Relaxed structures from a DFT study of these cases:
- cleavage on the (111) plane of AuAl2 (Fm-3m); fluorite-type structure
- the (111) surface of AuAl2 (Fm-3m); fluorite-type structure, cut between atomic planes 1.73 Å apart, with Al outermost on both sides

They can include metastable forms, forms that only their symmetry keeps from distorting, and reference structures, such as a clean host or a free molecule. Many lattices were held, and may come from another functional. Learned potentials proposed many of the starting structures, and made any amorphous part.

A slab (10 Al and 5 Au atoms), relaxed in r2SCAN with the first 3 atoms held:
15
Lattice="4.2466 0 0 2.1233 3.6776 0 0 0 28.1" pbc="T T F"
Al 4.247 2.452 13.185
Au 0 0 14.051
Al 2.123 1.226 14.918
Al 4.227 0.016 6.413
Au 2.104 1.242 7.108
Al 4.228 2.467 7.967
Al 2.114 1.233 9.719
Au 4.239 2.458 10.592
Al 4.239 0.006 11.415
Al 2.125 3.668 16.687
Au 2.126 1.217 17.51
Al 4.25 2.442 18.385
Al 2.112 1.204 20.134
Au 4.235 2.429 20.996
Al 2.112 3.655 21.691
